Relaxed point defects in AgK3Sn2O6 (P21)

Each is one defect in a periodic cell, named by the atoms that it adds and removes. Nearby atoms may have rearranged, and its site needn't be the most stable one. Unless it was free, the lattice is the bulk crystal's, which may come from another functional.

One interstitial Sn atom (Ag8K24O48Sn17, charge +2), loosely relaxed in r2SCAN:
97
Lattice="0.1055 10.1549 7.0352 -0.1055 10.1549 -7.0352 -11.4667 0 6.7551" pbc="T T T"
Ag -0.931 9.165 -5.64
O -3.991 12.636 -2.905
K -1.393 11.176 -2.826
K -1.912 14.377 -2.801
Sn -1.455 7.577 -2.515
O -5.739 8.807 -2.325
O -0.049 6.214 -1.866
O -2.961 6.371 -1.785
O -2.875 9.074 -1.811
O -0.075 16.278 -1.673
Sn -4.441 7.632 -1.341
K -4.837 11.075 -1.062
O -6.776 12.884 -0.972
O -0.898 2.78 -0.778
O -0.853 12.713 -0.783
Sn -2.382 9.376 0.237
K -7.375 5.798 0.492
O -4.176 8.318 0.521
K -1.279 5.778 0.628
K -1.351 15.94 0.726
Sn -7.22 12.717 0.902
Sn -1.37 2.556 1.086
O -2.976 11.247 1.07
Sn -1.322 12.609 1.083
O -8.633 11.345 1.368
O -2.853 1.238 1.488
O -2.896 3.901 1.526
O -11.542 11.285 1.467
O -5.795 11.277 1.54
O -8.712 14.011 1.467
Ag -6.571 9.267 1.62
O -2.839 13.85 1.666
Ag -0.547 8.664 1.8
O -5.839 3.831 1.862
O -5.856 13.911 1.914
O -0.042 11.227 1.961
Sn -10.079 12.631 2.117
Sn -4.341 12.595 2.14
O -0.04 13.893 2.067
Sn -4.281 2.568 2.214
O -0.08 3.751 2.16
K -10.131 5.93 2.392
K -4.385 6.099 2.407
O -7.293 7.478 2.491
K -9.669 9.241 2.488
K -4.379 16.101 2.48
O -7.498 17.544 2.603
O -1.791 17.681 2.639
K -3.86 19.448 2.576
O -1.857 7.23 2.896
K -3.871 9.481 3.095
K -7.555 4.157 4.044
O -3.933 12.318 4.041
O -9.709 12.485 4.036
K -7.591 14.285 4.071
K -7.294 0.911 4.169
K -1.819 14.28 4.234
K -7.209 11.081 4.279
Sn -7.171 7.577 4.463
K -1.218 11.019 4.536
Sn -7.234 17.669 4.522
O -11.442 8.868 4.702
Sn -1.455 7.457 4.801
O -5.652 8.862 4.916
O -8.655 6.252 5.044
O -8.609 8.907 5.041
O -5.736 6.215 5.081
Ag -10.572 4.047 5.219
Ag -10.618 14.152 5.25
O -8.682 16.352 5.189
O -8.582 19.024 5.197
Ag -4.806 4.146 5.282
O -5.755 16.373 5.341
O -2.789 8.865 5.445
Ag -4.837 14.045 5.391
O -2.897 6.191 5.597
Sn -10.08 7.576 5.61
Sn -10.126 17.697 5.675
Sn -4.36 7.56 5.897
K -10.064 0.749 6.146
K -10.121 10.902 6.133
O -6.607 12.832 6.12
K -4.357 10.913 6.304
K -7.192 5.905 7.492
O -10.293 7.618 7.537
O -10.53 17.889 7.558
O -4.86 7.734 7.752
Sn -7.062 12.672 8.003
Ag -6.525 9.151 8.445
O -8.537 11.314 8.387
O -8.58 13.959 8.552
O -5.67 11.319 8.771
Sn -9.973 12.597 9.181
K -10.008 5.924 9.532
K -9.392 9.231 9.609
O -9.593 12.469 11.095
O -11.311 8.739 11.632

One interstitial Sn atom (Ag8K24O48Sn17, charge +3, atomic moments summing to 0.9 μB), loosely relaxed in r2SCAN:
97
Lattice="0.1055 10.1549 7.0352 -0.1055 10.1549 -7.0352 -11.4667 0 6.7551" pbc="T T T"
Ag -0.953 9.245 -5.834
K -1.375 11.109 -2.854
O -4.112 12.554 -2.894
K -1.986 14.214 -2.739
Sn -1.415 7.578 -2.502
O -5.677 8.809 -2.295
O -2.974 6.379 -1.894
O -2.818 9.058 -1.684
O -0.126 16.331 -1.623
Sn -4.435 7.593 -1.304
K -4.85 11.034 -1.01
O -6.889 12.782 -0.943
O -0.871 12.655 -0.819
O -0.998 2.949 -0.734
Sn -2.374 9.312 0.327
K -7.405 5.829 0.516
K -1.292 5.795 0.614
O -4.104 8.213 0.577
K -1.633 16.017 0.664
Sn -1.349 12.591 1.041
Sn -7.248 12.666 0.953
Sn -1.381 2.611 1.128
O -2.94 11.165 1.068
O -11.507 11.343 1.414
O -8.755 13.987 1.434
O -2.82 1.237 1.526
O -5.768 11.228 1.545
O -2.938 3.91 1.603
O -8.596 11.322 1.604
O -2.899 13.803 1.575
Ag -6.582 9.25 1.726
O -5.887 3.796 1.925
O -0.063 11.215 1.941
O -5.895 13.854 1.959
O -0.086 13.873 2.015
Ag -0.545 9.012 2.113
Sn -4.31 2.535 2.212
K -10.301 6.005 2.199
Sn -4.359 12.564 2.161
Sn -10.101 12.655 2.182
O -0.119 3.776 2.26
K -4.419 6.073 2.466
K -9.748 9.21 2.539
O -7.334 7.476 2.567
K -4.532 16.059 2.607
O -7.241 17.461 2.565
O -1.597 17.761 2.626
K -3.737 19.416 2.637
O -1.895 7.412 2.728
K -3.879 9.534 3.176
O -3.89 12.301 4.042
K -7.233 0.936 4.065
K -7.672 4.162 4.073
O -9.753 12.561 4.106
K -7.621 14.289 4.094
K -1.838 14.281 4.178
K -7.244 11.08 4.331
Sn -7.19 7.566 4.54
Sn -7.17 17.672 4.499
Sn -1.459 7.435 4.665
K -1.015 11.075 4.691
O -11.456 8.893 4.803
O -11.488 6.22 4.869
O -5.639 8.841 4.992
O -8.553 19.068 4.99
O -5.76 6.192 5.139
O -8.616 8.905 5.121
O -8.686 16.402 5.118
Ag -10.614 4.07 5.203
Ag -4.933 4.088 5.215
O -8.648 6.258 5.196
O -2.948 6.163 5.276
Ag -10.69 14.213 5.26
Ag -4.822 14 5.416
O -5.766 16.358 5.401
O -2.69 8.824 5.483
Sn -10.114 17.781 5.497
Sn -10.101 7.58 5.686
Sn -4.324 7.522 5.872
K -10.123 10.93 6.129
O -6.633 12.883 6.115
K -9.769 0.786 6.238
K -4.258 10.911 6.306
O -10.48 18.161 7.357
K -7.122 5.782 7.491
O -10.494 7.648 7.583
O -4.594 7.622 7.773
Sn -7.087 12.696 7.991
Ag -6.256 9.08 8.408
O -8.569 11.359 8.377
O -8.617 13.993 8.562
O -5.671 11.293 8.67
Sn -9.993 12.617 9.179
K -9.148 9.089 9.331
K -10.022 5.916 9.487
O -9.708 12.455 11.104
O -11.25 8.648 11.198

O in place of one K atom (Ag8K23O49Sn16, charge +1), loosely relaxed in r2SCAN:
96
Lattice="0.1055 10.1549 7.0352 -0.1055 10.1549 -7.0352 -11.4667 0 6.7551" pbc="T T T"
Ag -1.039 9.149 -5.663
O -3.852 12.641 -2.862
K -1.425 11.024 -2.767
K -1.514 14.218 -2.589
Sn -1.624 7.548 -2.515
O -5.849 8.75 -2.372
O -0.048 8.828 -2.282
O -3.174 6.233 -1.89
O -0.145 16.377 -1.925
O -0.197 6.22 -1.817
O -2.969 8.894 -1.757
Sn -4.527 7.63 -1.293
O -6.397 12.911 -0.929
O -0.816 2.677 -0.795
K -4.105 11.106 -0.731
O -1.069 12.477 -0.646
K -7.197 5.876 0.543
K -1.44 5.939 0.626
O -5 7.791 0.58
K -1.286 15.927 0.614
Sn -7.003 12.739 0.917
Sn -1.265 2.539 1.087
Ag -6.779 9.2 1.164
O -8.632 13.981 1.21
O -8.44 11.318 1.296
Sn -1.278 12.602 1.254
Ag -1.013 9.206 1.439
O -2.71 1.173 1.533
O -11.414 11.281 1.464
O -2.784 3.862 1.552
O -5.612 11.332 1.638
O -2.814 13.962 1.659
O -5.732 3.809 1.889
O -2.7 11.317 1.974
Sn -9.938 12.641 1.974
O -5.765 13.994 1.971
O 0.005 13.901 2.217
Sn -4.132 2.533 2.265
Sn -4.236 12.684 2.332
K -4.26 16.21 2.318
K -10.105 5.987 2.423
K -9.748 9.283 2.441
K -4.291 5.995 2.518
O -7.647 7.559 2.543
K -4.071 9.216 2.633
O -1.882 17.65 2.596
K -3.984 19.437 2.604
O -1.911 7.526 2.684
O -9.639 12.499 3.927
K -7.195 11.114 3.993
O -9.555 2.503 4.215
K -7.468 4.233 4.233
O -4.133 12.736 4.323
K -1.764 14.294 4.321
K -7.143 0.855 4.406
Sn -7.323 17.616 4.418
Sn -7.316 7.649 4.471
K -1.431 11.013 4.458
Sn -1.525 7.553 4.603
O -5.75 8.926 4.793
Ag -9.072 14.309 4.757
Ag -5.104 14.464 4.921
O -5.851 6.269 5.023
O 0.024 8.862 4.99
O -8.714 8.984 5.132
O -5.868 16.355 5.15
O -8.783 6.312 5.19
O -8.682 18.943 5.153
O -3 6.208 5.348
O -2.91 8.895 5.282
O -8.735 16.315 5.261
Ag -10.548 4.154 5.404
Ag -4.578 4.188 5.47
O -7.025 13.633 5.523
Sn -10.25 7.669 5.588
Sn -10.252 17.697 5.632
Sn -4.453 7.622 5.749
K -10.129 0.734 6.057
K -10.086 11.085 6.146
K -4.356 10.919 6.278
O -6.97 12.38 6.251
K -7.039 5.89 7.525
O -10.76 7.859 7.456
O -10.668 17.855 7.521
O -4.934 7.854 7.619
Ag -6.705 9.153 8.336
Sn -7.003 12.63 8.287
O -8.523 13.941 8.581
O -11.303 11.256 8.736
O -11.413 3.773 8.811
O -8.382 11.262 8.784
O -5.506 11.315 8.75
K -10.004 5.986 9.232
Sn -9.906 12.626 9.354
O -7.635 7.438 9.554
K -9.737 9.183 9.559

O in place of one K atom (Ag8K23O49Sn16, charge -1), loosely relaxed in r2SCAN:
96
Lattice="0.1055 10.1549 7.0352 -0.1055 10.1549 -7.0352 -11.4667 0 6.7551" pbc="T T T"
Ag -1.013 9.128 -5.541
O -3.783 12.674 -2.785
K -1.419 11.079 -2.657
K -1.51 14.285 -2.639
Sn -1.588 7.578 -2.436
O -5.842 8.822 -2.283
O -0.133 16.41 -1.949
O -0.098 6.234 -1.837
O -2.993 8.945 -1.821
O -2.996 6.304 -1.634
Sn -4.504 7.616 -1.286
O -6.498 12.824 -1.023
O -1.001 2.628 -0.793
K -4.357 11.004 -0.838
O -0.868 12.677 -0.678
K -7.161 5.827 0.487
O -4.994 7.78 0.585
K -1.277 15.95 0.598
K -1.357 5.905 0.656
Sn -7.068 12.709 0.826
Sn -1.334 2.529 1.114
Ag -6.779 9.184 1.196
O -8.542 11.317 1.165
Sn -1.285 12.651 1.187
O -8.634 13.988 1.209
Ag -0.964 9.203 1.413
O -11.5 11.278 1.495
O -2.811 1.194 1.568
O -5.714 11.308 1.591
O -2.778 11.321 1.632
O -2.78 3.872 1.683
O -5.737 13.994 1.73
O -2.801 13.99 1.675
O -5.709 3.829 1.868
Sn -9.968 12.639 1.946
Sn -4.264 12.664 2.191
O -0.015 13.933 2.22
Sn -4.185 2.546 2.367
K -10.104 6.02 2.407
K -4.305 16.184 2.401
K -4.278 6.01 2.502
O -7.651 7.532 2.529
K -9.723 9.333 2.495
K -4.039 9.267 2.612
K -3.979 19.422 2.648
O -1.902 7.541 2.665
O -1.848 17.597 2.672
O -9.609 12.408 3.853
K -7.113 11.2 4.058
O -9.695 2.403 4.235
O -4.183 12.545 4.152
K -7.271 0.838 4.346
K -7.54 4.22 4.254
K -1.429 11.044 4.334
K -1.987 14.295 4.345
Sn -7.272 17.647 4.42
Sn -7.277 7.653 4.451
Sn -1.499 7.589 4.581
O -11.497 8.866 4.586
Ag -9.016 14.259 4.704
O -5.708 8.915 4.752
Ag -5.372 14.239 4.817
O 0.054 8.888 4.942
O -5.804 6.268 5.018
O -5.785 16.366 5.022
O -8.68 8.999 5.1
O -8.672 18.969 5.125
Ag -10.72 4.112 5.245
O -8.692 6.341 5.234
O -2.886 8.936 5.24
O -8.709 16.336 5.195
O -2.941 6.258 5.359
Ag -4.641 4.183 5.45
Sn -10.18 7.67 5.618
Sn -10.22 17.704 5.596
Sn -4.411 7.639 5.734
K -10.221 0.687 6.092
K -9.958 11.166 6.144
O -7.227 13.368 6.17
K -4.189 10.971 6.305
O -6.564 11.973 6.407
K -7.028 5.924 7.524
O -10.675 7.81 7.49
O -10.635 17.876 7.488
O -4.879 7.861 7.611
Sn -7.02 12.673 8.244
Ag -6.626 9.246 8.333
O -8.495 11.337 8.638
O -11.415 3.782 8.746
O -11.381 11.284 8.738
O -8.488 14 8.812
O -5.625 11.34 9.073
K -9.929 5.963 9.313
Sn -9.938 12.655 9.348
O -7.553 7.515 9.542
K -9.692 9.217 9.536

O in place of one K atom (Ag8K23O49Sn16, charge -3), loosely relaxed in r2SCAN:
96
Lattice="0.1055 10.1549 7.0352 -0.1055 10.1549 -7.0352 -11.4667 0 6.7551" pbc="T T T"
Ag -0.878 9.19 -5.421
O -0.12 11.289 -5.382
O -3.898 12.342 -3.042
K -1.741 14.26 -3.008
Sn -1.475 7.554 -2.48
O -5.684 8.823 -2.311
K -0.866 11.22 -2.109
O -0.05 6.161 -1.876
O -2.819 8.911 -1.751
O -2.94 6.268 -1.746
Sn -4.379 7.602 -1.273
O -0.783 2.649 -0.951
Ag -4.15 13.867 -0.908
K -4.202 10.927 -0.802
O -6.381 13.015 -0.843
O -2.032 13.145 -0.686
K -7.102 5.852 0.465
K -1.323 5.888 0.552
O -4.798 7.733 0.613
K -1.443 15.978 0.664
Sn -1.365 2.52 0.884
O -8.667 11.421 1.019
Sn -7.07 12.7 0.956
O -2.93 1.232 1.061
Sn -1.308 12.718 1.128
O -2.798 3.859 1.534
O -8.576 14.03 1.467
Ag -6.542 9.21 1.557
Ag -0.738 9.166 1.57
O -5.724 11.273 1.613
O -2.831 11.359 1.591
O 0.015 3.823 1.732
O -5.729 3.794 1.847
Sn -10.071 12.681 1.881
O -2.881 14.039 1.861
Sn -4.204 2.467 2.124
O -5.836 13.903 2.091
O -0.14 11.217 2.219
Sn -4.251 12.634 2.332
O -0.11 13.971 2.319
K -10.063 5.945 2.358
K -4.259 5.938 2.543
O -7.531 7.464 2.481
K -9.531 9.367 2.474
K -4.353 16.167 2.541
O -7.517 17.576 2.525
K -3.776 9.206 2.617
O -1.79 17.663 2.639
K -3.766 19.565 2.647
O -1.694 7.364 2.69
O -10.049 12.589 3.813
K -7.3 4.127 4.123
K -7.741 14.107 4.135
K -7.019 0.961 4.335
O -3.925 12.489 4.264
K -1.827 14.282 4.296
Sn -7.165 7.532 4.412
K -1.559 11.023 4.422
Sn -7.159 17.691 4.448
O -11.325 8.772 4.501
Sn -1.393 7.485 4.62
O -5.564 8.767 4.647
Ag -10.484 3.993 4.922
O -11.446 16.299 4.891
O -5.741 6.164 5.011
O -8.638 6.177 5.101
O -8.537 8.813 5.136
O -5.695 16.353 5.075
O -8.554 19.05 5.087
O -8.595 16.39 5.182
O -2.837 6.158 5.319
O -2.794 8.819 5.256
Ag -4.931 14.178 5.308
Sn -10.08 7.538 5.587
Sn -10.065 17.72 5.635
Sn -4.329 7.51 5.725
K -8.923 11.234 5.72
Ag -10.751 14.321 5.69
K -10.186 0.796 5.859
K -4.706 10.844 6.089
O -6.655 12.808 6.14
O -10.828 12.586 6.911
K -6.97 5.824 7.453
O -10.565 7.674 7.466
O -10.506 17.885 7.511
O -4.773 7.729 7.608
Sn -7.037 12.689 8.044
O -8.46 11.288 8.354
Ag -6.482 9.163 8.493
O -8.503 14.022 8.504
O -5.659 11.279 8.748
Sn -10.013 12.616 8.917
K -9.971 5.959 9.391
K -9.539 9.306 9.544
O -9.387 12.499 10.854
O -11.303 8.772 11.675

O in place of one K atom (Ag8K23O49Sn16, charge -2, atomic moments summing to 0.9 μB), loosely relaxed in r2SCAN:
96
Lattice="0.1055 10.1549 7.0352 -0.1055 10.1549 -7.0352 -11.4667 0 6.7551" pbc="T T T"
Ag -0.866 9.192 -5.432
O -0.1 11.303 -5.306
K -1.739 14.344 -3.084
O -3.829 12.487 -3.005
Sn -1.483 7.589 -2.461
O -5.7 8.81 -2.34
K -0.957 11.224 -2.125
O -0.061 6.195 -1.858
O -2.955 6.287 -1.759
O -2.846 8.945 -1.756
Sn -4.395 7.616 -1.282
O -0.765 2.642 -0.918
K -4.36 10.986 -0.879
O -6.552 12.871 -0.925
O -1.526 13.501 -0.65
K -7.109 5.846 0.461
K -1.326 5.906 0.556
O -4.815 7.765 0.603
K -1.538 16.016 0.641
Sn -1.331 2.524 0.922
Sn -7.088 12.661 0.938
O -2.879 1.223 1.154
O -8.662 11.385 1.174
Sn -1.243 12.745 1.197
O -2.808 11.406 1.337
O -2.806 3.865 1.493
Ag -0.717 9.191 1.539
O -8.573 14.007 1.482
Ag -6.554 9.183 1.57
O -5.694 11.259 1.581
O 0.027 3.836 1.766
O -5.729 3.793 1.916
O -2.827 14.019 1.858
Sn -10.067 12.687 1.969
O -5.798 13.896 1.977
Sn -4.185 2.484 2.132
O -0.131 11.246 2.275
Sn -4.226 12.622 2.257
O -0.036 13.986 2.319
K -10.09 5.965 2.365
K -4.277 5.995 2.49
O -7.526 7.412 2.507
K -9.55 9.304 2.502
O -7.521 17.568 2.534
K -3.754 9.274 2.584
K -4.357 16.145 2.558
K -3.772 19.505 2.612
O -1.698 7.396 2.682
O -1.768 17.671 2.655
O -10.07 12.697 3.912
K -7.467 4.115 4.078
K -7.675 14.105 4.126
K -7.14 0.895 4.242
O -3.89 12.425 4.184
K -1.798 14.295 4.304
Sn -7.175 7.482 4.437
K -1.502 10.986 4.511
Sn -7.17 17.661 4.46
Sn -1.392 7.477 4.61
O -5.551 8.702 4.621
O -11.331 8.807 4.554
O -11.488 16.259 4.949
Ag -10.498 4.018 5.047
O -5.746 6.098 5.07
O -8.668 6.163 5.136
O -5.703 16.331 5.082
O -8.558 19.011 5.114
O -2.885 6.146 5.231
O -8.515 8.789 5.169
O -8.622 16.346 5.166
Ag -4.595 3.996 5.338
O -2.767 8.803 5.321
Ag -4.874 14.132 5.301
Sn -10.09 7.552 5.617
Sn -10.076 17.683 5.641
Sn -4.323 7.5 5.73
K -8.824 11.223 5.708
Ag -10.912 14.181 5.73
K -10.133 0.769 5.95
K -4.66 10.82 6.08
O -6.596 12.804 6.166
O -10.737 12.466 6.955
K -7.019 5.826 7.49
O -10.559 7.681 7.5
O -10.502 17.9 7.515
O -4.767 7.705 7.614
Sn -6.999 12.689 8.065
O -8.408 11.278 8.443
Ag -6.473 9.137 8.47
O -8.485 14.009 8.509
O -5.604 11.275 8.754
Sn -9.957 12.615 8.995
K -9.961 5.946 9.427
K -9.537 9.246 9.532
O -9.416 12.51 10.93
O -11.282 8.739 11.651

O in place of one Ag atom (Ag7K24O49Sn16, charge -1), loosely relaxed in r2SCAN:
96
Lattice="0.1055 10.1549 7.0352 -0.1055 10.1549 -7.0352 -11.4667 0 6.7551" pbc="T T T"
Ag -0.912 9.067 -5.656
K -1.316 10.998 -2.961
O -3.829 12.617 -2.914
K -1.513 14.233 -2.602
Sn -1.516 7.61 -2.386
O -5.757 8.901 -2.339
O -2.932 9.017 -1.867
O -0.033 6.226 -1.837
O -2.912 6.393 -1.508
Sn -4.444 7.711 -1.294
O -6.457 12.921 -0.964
O -0.848 2.714 -0.851
K -4.148 11.118 -0.783
O -1.292 12.27 -0.694
O -0.271 13.399 -0.369
K -7.097 5.953 0.496
O -5.017 7.891 0.557
K -1.266 15.993 0.584
K -1.221 5.877 0.692
Sn -7.011 12.696 0.886
Sn -1.269 2.527 1.029
Ag -6.843 9.251 1.081
O -8.436 11.236 1.145
O -11.449 11.211 1.295
Sn -1.254 12.678 1.347
O -8.61 13.899 1.358
O -2.75 1.204 1.463
O -2.775 3.871 1.533
Ag -0.889 9.179 1.506
O -5.619 11.33 1.631
O -2.794 14.005 1.61
O -2.698 11.348 1.849
O -5.766 3.812 1.92
O -5.738 13.998 1.861
Sn -9.949 12.499 1.978
Sn -4.162 2.546 2.222
Sn -4.233 12.697 2.293
K -10.101 6.021 2.409
K -4.233 6.021 2.405
O -0.035 13.87 2.511
K -4.294 16.178 2.483
O -7.585 7.551 2.561
K -9.693 9.309 2.553
K -4.053 9.266 2.619
K -3.87 19.429 2.579
O -1.887 7.54 2.66
O -1.734 17.615 2.712
O -9.789 12.042 3.84
O -9.445 2.465 4.135
K -7.431 4.238 4.119
K -7.146 11.139 4.128
O -4.082 12.645 4.238
K -7.068 0.945 4.277
K -1.427 11.065 4.408
K -1.985 14.372 4.439
Sn -7.194 17.732 4.397
Sn -7.206 7.628 4.479
Sn -1.428 7.59 4.567
O -11.422 8.862 4.691
O -5.662 8.914 4.833
O -11.495 16.434 4.77
O -5.709 6.255 4.978
Ag -5.459 14.264 5.008
O -5.685 16.444 5
O -8.604 19.095 5.03
Ag -10.588 4.115 5.147
O -8.615 6.28 5.237
O -8.605 8.939 5.188
O -8.6 16.458 5.163
O -2.848 6.24 5.339
O -2.825 8.926 5.26
Ag -4.598 4.163 5.358
K -9.257 14.003 5.532
Sn -10.114 17.776 5.552
Sn -10.104 7.596 5.668
Sn -4.326 7.608 5.745
K -10.078 0.778 5.989
K -10.174 10.904 6.133
O -6.827 12.764 6.115
K -4.369 10.98 6.223
K -6.969 5.846 7.509
O -10.588 7.731 7.545
O -10.524 17.842 7.454
O -4.772 7.758 7.628
Sn -6.982 12.682 8.039
Ag -6.527 9.193 8.336
O -8.568 14.007 8.444
O -11.287 11.281 8.634
O -8.399 11.338 8.58
O -5.532 11.328 8.698
O -11.404 3.682 8.839
Sn -9.856 12.646 9.291
K -9.792 5.862 9.436
O -7.442 7.504 9.507
K -9.575 9.212 9.499
O -11.36 8.916 11.675

O in place of one Sn atom (Ag8K24O49Sn15, charge +2), loosely relaxed in r2SCAN:
96
Lattice="0.1055 10.1549 7.0352 -0.1055 10.1549 -7.0352 -11.4667 0 6.7551" pbc="T T T"
Ag -0.928 9.066 -5.511
O -0.139 11.193 -5.227
K -1.864 14.307 -2.761
K -1.416 11.022 -2.675
O -4.262 12.57 -2.731
Sn -1.516 7.534 -2.419
O -5.754 8.721 -2.364
O -0.063 16.338 -1.866
O -0.044 6.187 -1.803
O -2.929 8.882 -1.797
O -2.993 6.221 -1.715
Sn -4.447 7.566 -1.3
O -0.913 12.748 -0.751
O -0.905 2.716 -0.741
K -4.202 10.907 -0.635
O -7.317 13.227 -0.5
K -7.193 5.926 0.472
O -4.969 7.839 0.55
K -1.35 5.838 0.617
K -1.311 15.937 0.588
O -7.599 13.094 0.768
Sn -1.361 2.52 1.132
Sn -1.295 12.617 1.148
O -8.736 13.952 1.148
O -8.655 11.264 1.349
Ag -6.592 9.281 1.412
O -2.914 13.89 1.488
O -2.854 1.226 1.605
Ag -0.834 9.171 1.572
O -5.534 11.234 1.71
O -2.81 3.861 1.773
O -5.793 3.836 1.95
O -2.63 11.275 1.875
Sn -10.072 12.467 2.082
O -0.012 13.887 2.118
Sn -4.278 2.533 2.319
Sn -4.238 12.578 2.314
K -10.159 5.968 2.373
K -4.325 6.061 2.399
K -4.088 16.25 2.385
K -9.656 9.149 2.489
O -7.468 7.517 2.562
K -3.871 19.42 2.636
O -1.767 7.458 2.676
K -3.894 9.179 2.678
O -1.724 17.547 2.682
O -5.527 14.107 2.813
O -9.589 2.385 4.028
K -7.619 4.275 3.992
O -9.751 12.524 4.004
K -7.817 14.267 4.021
K -7.107 11.165 4.071
K -1.713 14.316 4.245
O -3.895 12.643 4.329
K -1.297 11.064 4.419
Sn -7.244 17.653 4.397
K -7.041 0.942 4.461
Sn -7.21 7.62 4.509
Sn -1.425 7.564 4.612
O -11.438 8.828 4.606
O -5.65 8.882 4.816
Ag -4.978 14.278 4.834
O -5.749 16.245 5.045
Ag -4.797 4.286 5.072
O -5.715 6.234 5.102
O -8.627 8.954 5.095
O -8.582 19.037 5.088
O -8.67 16.377 5.168
Ag -10.557 4.02 5.289
O -8.622 6.294 5.26
O -2.794 8.943 5.269
Ag -10.672 14.177 5.278
O -2.879 6.275 5.361
Sn -10.122 7.618 5.636
Sn -10.124 17.735 5.601
Sn -4.319 7.655 5.791
K -10.108 0.755 6.072
K -10.074 10.93 6.091
O -6.452 12.982 6.096
K -4.34 10.944 6.311
O -10.625 7.824 7.509
O -10.577 17.864 7.484
K -6.876 5.786 7.57
O -4.804 7.835 7.661
Sn -6.978 12.738 7.966
O -8.433 11.369 8.316
Ag -6.546 9.194 8.45
O -8.522 14.027 8.479
O -11.303 11.251 8.555
O -5.631 11.33 8.74
O -11.402 3.709 8.816
Sn -9.868 12.634 9.137
K -10.072 6.024 9.357
O -7.499 7.426 9.512
K -9.525 9.298 9.522
O -11.313 8.829 11.636

K in place of one O atom (Ag8K25O47Sn16, charge +1), loosely relaxed in r2SCAN:
96
Lattice="0.1055 10.1549 7.0352 -0.1055 10.1549 -7.0352 -11.4667 0 6.7551" pbc="T T T"
Ag -0.979 9.089 -5.502
O -3.888 12.422 -2.8
K -1.958 14.201 -2.739
K -1.417 11.065 -2.563
Sn -1.536 7.555 -2.346
O -5.761 8.89 -2.199
O -0.037 6.228 -1.701
O -2.918 8.917 -1.708
O -2.961 6.264 -1.607
Sn -4.454 7.585 -1.236
O -6.539 12.787 -0.983
O -0.919 2.546 -0.765
K -4.386 10.908 -0.746
O -0.737 12.991 -0.616
K -1.408 5.788 0.632
K -7.027 5.928 0.572
O -4.952 7.745 0.634
K -1.673 16.113 0.619
Sn -7.017 12.632 0.876
Sn -1.293 2.432 1.135
Sn -1.245 12.715 1.24
Ag -6.701 9.145 1.262
O -8.483 11.259 1.258
O -8.561 13.942 1.319
Ag -0.939 9.215 1.424
O -11.416 11.213 1.515
O -2.689 1.056 1.644
O -2.837 3.722 1.62
O -5.661 11.265 1.691
O -2.716 11.342 1.658
O -2.788 13.983 1.808
O -5.736 13.918 1.872
Sn -9.928 12.57 1.96
O -5.784 3.651 2.223
Sn -4.205 2.366 2.327
Sn -4.224 12.625 2.313
K -9.692 9.22 2.421
K -4.287 5.916 2.476
O -1.828 7.449 2.569
O -7.611 7.493 2.579
K -3.953 9.211 2.621
K -4.305 16.113 2.64
O -7.523 17.556 2.557
K -10.168 6.097 2.662
K -3.87 19.332 2.727
O -1.758 17.57 2.761
K -7.464 14.594 3.794
O -9.524 12.534 3.903
K -7.115 11.003 4.103
K -7.092 0.951 4.158
O -9.609 2.403 4.173
K -7.588 4.21 4.185
K -1.349 10.997 4.321
O -4.162 12.517 4.289
Ag -10.585 14.324 4.318
K -1.984 14.234 4.447
Sn -1.421 7.484 4.472
Sn -7.212 7.608 4.492
Sn -7.2 17.758 4.494
O -11.429 8.85 4.561
O -11.454 16.295 4.699
O -5.65 8.859 4.854
O -5.721 6.199 4.977
O -5.755 16.392 5.039
O -8.615 9.002 5.052
O -8.64 19.1 5.053
O -2.849 6.183 5.25
O -2.797 8.823 5.156
Ag -4.787 4.034 5.275
Ag -10.701 4.053 5.255
O -8.62 6.346 5.343
O -8.618 16.433 5.283
Sn -10.135 17.77 5.523
Sn -10.109 7.702 5.636
Sn -4.312 7.534 5.719
Ag -5.504 13.288 5.794
K -10.135 0.739 6.063
K -10.06 11.03 6.133
K -4.027 10.684 6.412
K -10.176 14.953 6.933
O -10.665 17.704 7.405
K -6.851 5.84 7.485
O -10.58 8.017 7.481
O -4.632 7.673 7.632
Sn -6.909 12.746 7.956
Ag -6.458 9.096 8.446
O -8.375 11.405 8.467
O -5.524 11.207 8.629
O -8.478 14.051 8.608
O -11.309 11.319 8.672
O -11.408 3.72 8.798
K -9.884 6.049 8.973
O -11.41 13.952 9.045
Sn -9.822 12.647 9.288
K -9.543 9.292 9.501
O -11.371 8.805 11.6
